Relaxed structures from a DFT study of Gd on Si's site in SiC (P63mc); 4H polytype, quasi-cubic (k) Si site

They can include metastable forms, forms that only their symmetry keeps from distorting, and reference structures, such as a clean host or a free molecule. Many lattices were held, and may come from another functional.

A supercell with the defect (36 C, 1 Gd and 35 Si atoms, charge -1), relaxed in r2SCAN:
72
Lattice="9.228 0 0 4.614 7.9917 0 0 0 10.0714" pbc="T T T"
Si 4.614 2.664 0
C 4.614 2.664 1.891
C 7.697 2.655 1.889
C 10.759 2.655 1.889
C 6.148 5.339 1.889
C 9.228 5.328 1.874
C 12.309 5.338 1.889
C 7.679 7.99 1.889
C 10.778 7.99 1.889
C 0 0 2.238
Si 3.074 1.775 2.519
Si 6.154 1.775 2.519
Si 4.614 4.442 2.519
Si 7.689 4.439 2.505
Si 10.767 4.439 2.505
Si 9.228 7.105 2.505
Si 9.228 1.777 2.593
Si 6.154 7.103 2.593
Si 12.303 7.103 2.593
C 3.075 1.775 4.416
C 6.153 1.775 4.416
C 4.614 4.441 4.416
C 7.694 4.442 4.392
C 10.763 4.442 4.392
C 9.228 7.1 4.392
C 9.228 1.808 4.474
C 6.18 7.088 4.474
C 12.277 7.088 4.474
Si 4.614 2.664 5.045
Si 7.688 2.681 5.043
Si 10.768 2.681 5.043
Si 6.166 5.318 5.043
Si 9.228 5.328 5.024
Si 12.29 5.317 5.043
Si 7.706 7.985 5.043
Si 10.75 7.985 5.043
Si 0 0 5.054
C 4.614 2.664 6.94
C 7.684 2.686 6.905
C 10.773 2.686 6.905
C 6.168 5.311 6.905
C 9.228 5.328 6.914
C 12.288 5.311 6.905
C 7.713 7.986 6.905
C 10.744 7.986 6.905
C 0 0 6.972
Si 1.589 0.917 7.53
Si 7.64 0.917 7.53
Si 9.228 3.549 7.545
Si 4.614 6.158 7.53
Si 7.688 6.217 7.545
Si 10.768 6.217 7.545
Si 4.614 0.885 7.574
Si 3.073 3.554 7.574
Si 6.155 3.554 7.574
C 1.801 1.04 9.319
C 7.427 1.04 9.319
C 4.614 5.912 9.319
C 9.228 3.546 9.44
C 7.686 6.218 9.44
C 10.771 6.218 9.44
C 4.615 0.879 9.466
C 3.069 3.556 9.466
C 6.16 3.556 9.466
Gd 0 0 10.062
Si 3.1 0.018 10.057
Si 6.129 0.018 10.056
Si 1.566 2.675 10.056
Si 7.663 2.676 10.057
Si 3.08 5.298 10.057
Si 6.148 5.298 10.056
Si 9.228 5.328 10.058

A supercell with the defect (128 C, 1 Gd and 127 Si atoms, charge -1), relaxed in r2SCAN:
256
Lattice="12.304 0 0 6.152 10.6556 0 0 0 20.1428" pbc="T T T"
Si 9.23 5.329 0.003
Si 15.377 5.329 0.003
Si 12.304 10.652 0.003
C 3.071 -0.001 1.887
C 1.535 2.66 1.887
C 4.613 2.663 1.887
C 7.691 2.663 1.887
C 10.768 2.659 1.887
C 6.152 5.329 1.887
C 9.231 5.329 1.893
C 12.304 5.325 1.887
C 15.377 5.329 1.893
C 4.615 7.995 1.887
C 7.687 7.995 1.887
C 10.764 7.992 1.887
C 13.842 7.991 1.887
C 12.304 10.652 1.893
C 15.384 10.654 1.887
C 0 -0.001 2.22
Si 3.073 1.774 2.518
Si 6.153 1.776 2.514
Si 9.232 1.773 2.518
Si 4.614 4.441 2.514
Si 7.691 4.441 2.514
Si 10.766 4.436 2.518
Si 13.843 4.437 2.518
Si 6.152 7.109 2.518
Si 9.225 7.106 2.518
Si 12.304 7.104 2.514
Si 15.384 7.106 2.518
Si 10.764 9.77 2.518
Si 13.846 9.77 2.518
Si 12.304 1.782 2.58
Si 7.695 9.765 2.58
Si 16.914 9.765 2.579
C 3.075 1.776 4.42
C 6.154 1.778 4.413
C 9.233 1.775 4.42
C 4.617 4.441 4.413
C 7.692 4.441 4.413
C 10.766 4.443 4.416
C 13.846 4.443 4.416
C 6.154 7.109 4.42
C 9.231 7.103 4.416
C 12.306 7.105 4.412
C 15.381 7.103 4.416
C 10.771 9.769 4.416
C 13.841 9.769 4.416
C 12.306 1.814 4.469
C 7.723 9.751 4.468
C 16.889 9.751 4.468
Si 0.001 0.001 5.02
Si 6.153 0.001 5.034
Si 4.614 2.664 5.035
Si 7.692 2.664 5.035
Si 3.077 5.328 5.034
Si 6.153 5.33 5.035
Si 9.229 5.328 5.034
Si 12.305 5.328 5.034
Si 10.767 7.992 5.034
Si 13.843 7.992 5.034
Si 10.764 2.673 5.055
Si 13.846 2.674 5.056
Si 7.697 7.986 5.055
Si 16.912 7.986 5.055
Si 9.238 10.654 5.056
Si 15.372 10.654 5.055
C 0 0 6.926
C 3.082 0.004 6.94
C 6.152 0.002 6.926
C 9.222 0.004 6.94
C 1.544 2.667 6.94
C 4.616 2.665 6.926
C 7.689 2.665 6.926
C 10.76 2.667 6.939
C 3.078 5.327 6.926
C 6.152 5.327 6.926
C 9.227 5.327 6.926
C 12.304 5.328 6.924
C 4.614 7.985 6.939
C 7.69 7.985 6.939
C 10.766 7.992 6.924
C 13.842 7.992 6.924
Si 1.536 0.886 7.558
Si 4.616 0.89 7.56
Si 7.687 0.89 7.56
Si 10.767 0.886 7.558
Si 3.079 3.552 7.56
Si 6.152 3.551 7.554
Si 9.224 3.552 7.56
Si 12.303 3.551 7.558
Si 4.614 6.212 7.56
Si 7.689 6.212 7.56
Si 10.765 6.215 7.552
Si 13.842 6.214 7.552
Si 6.151 8.88 7.558
Si 9.228 8.879 7.558
Si 12.303 8.88 7.552
Si 15.379 8.879 7.558
C 6.15 3.55 9.448
C 12.302 3.551 9.45
C 10.763 6.213 9.445
C 13.841 6.213 9.445
C 9.227 8.878 9.45
C 12.302 8.879 9.445
C 1.536 0.886 9.451
C 4.613 0.888 9.452
C 7.687 0.888 9.452
C 10.764 0.886 9.451
C 3.076 3.55 9.452
C 9.224 3.55 9.452
C 4.613 6.212 9.452
C 7.687 6.212 9.452
C 6.15 8.878 9.451
C 15.378 8.878 9.45
Si -0.001 -0.001 10.073
Si 3.075 -0.001 10.072
Si 6.151 0 10.071
Si 9.227 -0.001 10.072
Si 1.537 2.663 10.072
Si 4.615 2.664 10.074
Si 7.688 2.664 10.074
Si 10.765 2.663 10.072
Si 3.076 5.326 10.071
Si 6.151 5.325 10.074
Si 9.226 5.326 10.071
Si 12.303 5.328 10.067
Si 4.614 7.991 10.072
Si 7.689 7.991 10.072
Si 10.766 7.99 10.067
Si 13.84 7.99 10.067
C 0 0 11.957
C 3.076 -0.001 11.957
C 6.152 0.001 11.954
C 9.228 -0.001 11.958
C 1.537 2.664 11.957
C 4.615 2.665 11.958
C 7.689 2.664 11.958
C 10.767 2.664 11.957
C 3.077 5.327 11.954
C 6.152 5.326 11.958
C 9.227 5.327 11.954
C 12.304 5.329 11.95
C 4.614 7.992 11.958
C 7.69 7.992 11.957
C 10.767 7.991 11.95
C 13.84 7.991 11.95
Si 3.078 1.777 12.587
Si 6.153 1.776 12.591
Si 9.228 1.777 12.588
Si 12.305 1.773 12.592
Si 4.615 4.441 12.591
Si 7.691 4.44 12.591
Si 10.768 4.443 12.583
Si 13.842 4.443 12.583
Si 6.153 7.103 12.588
Si 9.231 7.104 12.583
Si 12.305 7.104 12.585
Si 15.378 7.104 12.583
Si 7.688 9.77 12.592
Si 10.769 9.766 12.583
Si 13.841 9.766 12.583
Si 16.922 9.77 12.592
C 3.08 1.779 14.474
C 6.154 1.777 14.482
C 9.229 1.778 14.475
C 12.306 1.775 14.483
C 4.616 4.442 14.482
C 7.692 4.442 14.482
C 10.769 4.447 14.468
C 13.843 4.448 14.467
C 6.154 7.104 14.475
C 9.236 7.103 14.468
C 12.306 7.105 14.475
C 15.376 7.104 14.468
C 7.69 9.771 14.483
C 10.773 9.765 14.467
C 13.84 9.765 14.468
C 16.923 9.771 14.483
Si 0.002 0.001 15.137
Si 4.614 2.664 15.109
Si 7.693 2.664 15.109
Si 10.767 2.674 15.092
Si 13.844 2.675 15.091
Si 6.153 5.33 15.11
Si 9.232 5.33 15.102
Si 12.305 5.33 15.101
Si 15.379 5.331 15.102
Si 7.699 7.988 15.092
Si 10.769 7.991 15.101
Si 13.841 7.991 15.101
Si 16.911 7.988 15.092
Si 9.238 10.652 15.091
Si 12.306 10.653 15.102
Si 15.373 10.652 15.092
C 0.002 0.001 17.048
C 4.614 2.664 16.996
C 7.692 2.663 16.996
C 10.764 2.686 16.96
C 13.845 2.687 16.958
C 6.152 5.33 16.996
C 9.23 5.329 16.985
C 12.304 5.33 16.987
C 15.378 5.33 16.984
C 7.708 7.979 16.96
C 10.769 7.99 16.987
C 13.839 7.99 16.987
C 16.9 7.98 16.959
C 9.25 10.646 16.958
C 15.36 10.645 16.959
C 12.305 10.653 16.984
Si 1.6 0.923 17.596
Si 4.619 0.883 17.626
Si 7.685 0.882 17.626
Si 10.706 0.92 17.599
Si 12.304 3.549 17.61
Si 3.074 3.559 17.626
Si 6.152 3.552 17.628
Si 9.229 3.557 17.626
Si 4.607 6.214 17.626
Si 7.696 6.214 17.626
Si 10.766 6.215 17.622
Si 13.841 6.215 17.622
Si 6.15 8.811 17.6
Si 9.226 8.88 17.61
Si 12.303 8.879 17.622
Si 15.38 8.879 17.611
C 10.476 1.049 19.391
C 1.831 1.056 19.387
C 6.147 8.548 19.391
C 4.662 0.884 19.519
C 7.642 0.884 19.519
C 12.303 3.543 19.508
C 3.097 3.594 19.519
C 6.151 3.551 19.519
C 9.207 3.592 19.519
C 4.587 6.176 19.519
C 7.715 6.177 19.519
C 10.766 6.215 19.517
C 13.837 6.214 19.517
C 9.221 8.882 19.508
C 12.301 8.875 19.517
C 15.379 8.879 19.508
Gd 0.009 0.007 20.105
Si 3.127 0.021 20.123
Si 9.179 0.019 20.123
Si 1.583 2.696 20.123
Si 4.617 2.665 20.136
Si 7.687 2.664 20.136
Si 10.72 2.693 20.122
Si 6.151 5.325 20.136
Si 12.303 5.323 20.137
Si 4.607 7.94 20.122
Si 7.692 7.937 20.122
Si 10.762 7.993 20.137
Si 13.841 7.991 20.137

A supercell with the defect (36 C, 1 Gd and 35 Si atoms, charge -1), relaxed in HSE06 with r2SCAN's correction to the forces for the k-mesh:
72
Lattice="9.2062 0 0 4.6031 7.9728 0 0 0 10.0483" pbc="T T T"
C 7.68 2.648 1.879
C 10.734 2.648 1.88
C 4.604 2.657 1.882
C 6.134 5.325 1.88
C 9.207 5.314 1.864
C 12.279 5.325 1.88
C 7.661 7.97 1.879
C 10.753 7.97 1.88
C 0.001 -0.001 2.221
Si 3.07 1.772 2.508
Si 6.143 1.772 2.508
Si 4.606 4.434 2.508
Si 7.674 4.43 2.493
Si 10.745 4.43 2.493
Si 9.21 7.09 2.493
Si 9.209 1.776 2.581
Si 6.143 7.087 2.581
Si 12.276 7.087 2.581
C 3.075 1.777 4.4
C 6.145 1.777 4.4
C 4.61 4.436 4.4
C 7.682 4.437 4.376
C 10.744 4.437 4.376
C 9.213 7.089 4.376
C 9.213 1.809 4.458
C 6.172 7.077 4.458
C 12.254 7.077 4.458
Si 0.004 0.003 5.034
Si 4.607 2.661 5.028
Si 7.673 2.678 5.025
Si 10.747 2.678 5.025
Si 6.155 5.308 5.025
Si 9.21 5.318 5.008
Si 12.265 5.307 5.025
Si 7.692 7.97 5.025
Si 10.728 7.97 5.025
C 0.002 0 6.947
C 4.605 2.657 6.918
C 7.667 2.68 6.884
C 10.749 2.68 6.884
C 6.155 5.298 6.884
C 9.208 5.315 6.894
C 12.26 5.298 6.884
C 7.697 7.967 6.884
C 10.72 7.967 6.884
Si 1.582 0.912 7.505
Si 7.622 0.911 7.505
Si 9.205 3.538 7.522
Si 4.602 6.143 7.505
Si 7.668 6.2 7.522
Si 10.742 6.2 7.523
Si 4.602 0.881 7.553
Si 3.065 3.543 7.553
Si 6.139 3.543 7.553
C 1.787 1.03 9.293
C 7.409 1.029 9.294
C 4.597 5.899 9.293
C 4.598 0.872 9.439
C 3.056 3.543 9.439
C 6.139 3.543 9.439
C 9.201 3.533 9.414
C 7.662 6.198 9.414
C 10.739 6.198 9.414
Si 3.09 0.015 10.029
Si 6.112 0.015 10.028
Si 1.559 2.667 10.028
Si 4.601 2.655 10.043
Si 7.643 2.667 10.029
Si 3.069 5.285 10.029
Si 6.131 5.284 10.028
Si 9.203 5.313 10.029
Gd 4.602 7.972 10.031

A supercell with the defect (36 C, 1 Gd and 35 Si atoms, charge -1), relaxed in PBEsol with r2SCAN's correction to the forces for the k-mesh:
72
Lattice="9.2371 0 0 4.6185 7.9995 0 0 0 10.0796" pbc="T T T"
C 4.619 2.666 1.888
C 7.706 2.657 1.886
C 10.77 2.657 1.886
C 6.155 5.343 1.886
C 9.238 5.332 1.869
C 12.321 5.343 1.885
C 7.687 7.997 1.886
C 10.789 7.996 1.886
C 4.619 7.999 2.232
Si 3.08 1.778 2.516
Si 6.164 1.778 2.516
Si 4.622 4.448 2.516
Si 7.7 4.445 2.501
Si 10.781 4.445 2.5
Si 9.241 7.113 2.501
Si 9.24 1.784 2.587
Si 6.166 7.11 2.587
Si 12.315 7.11 2.587
C 3.085 1.783 4.414
C 6.166 1.783 4.414
C 4.626 4.451 4.414
C 7.708 4.453 4.389
C 10.78 4.453 4.389
C 9.244 7.112 4.389
C 9.244 1.817 4.471
C 6.193 7.101 4.471
C 12.295 7.101 4.471
Si 0.004 0.004 5.045
Si 4.622 2.67 5.045
Si 7.698 2.688 5.041
Si 10.783 2.688 5.04
Si 6.176 5.325 5.041
Si 9.241 5.337 5.023
Si 12.306 5.325 5.04
Si 7.719 7.996 5.04
Si 10.764 7.997 5.041
C 4.62 2.666 6.941
C 7.692 2.689 6.906
C 10.785 2.69 6.906
C 6.176 5.315 6.906
C 9.238 5.333 6.915
C 12.301 5.316 6.906
C 7.723 7.993 6.905
C 10.755 7.993 6.906
C 0.002 0 6.965
Si 1.586 0.914 7.524
Si 7.65 0.913 7.525
Si 9.236 3.55 7.546
Si 4.617 6.166 7.525
Si 7.694 6.221 7.545
Si 10.778 6.221 7.546
Si 4.618 0.883 7.578
Si 3.075 3.554 7.578
Si 6.159 3.554 7.578
C 1.796 1.035 9.319
C 7.433 1.032 9.321
C 4.611 5.917 9.32
C 9.231 3.545 9.443
C 7.687 6.219 9.443
C 10.774 6.218 9.443
C 4.614 0.874 9.471
C 3.066 3.555 9.471
C 6.159 3.554 9.47
Si 3.099 0.011 10.063
Si 6.134 0.011 10.062
Si 1.56 2.676 10.062
Si 4.615 2.664 10.076
Si 7.672 2.676 10.063
Si 3.077 5.305 10.063
Si 6.153 5.305 10.062
Si 9.234 5.331 10.06
Gd 4.619 7.998 10.065
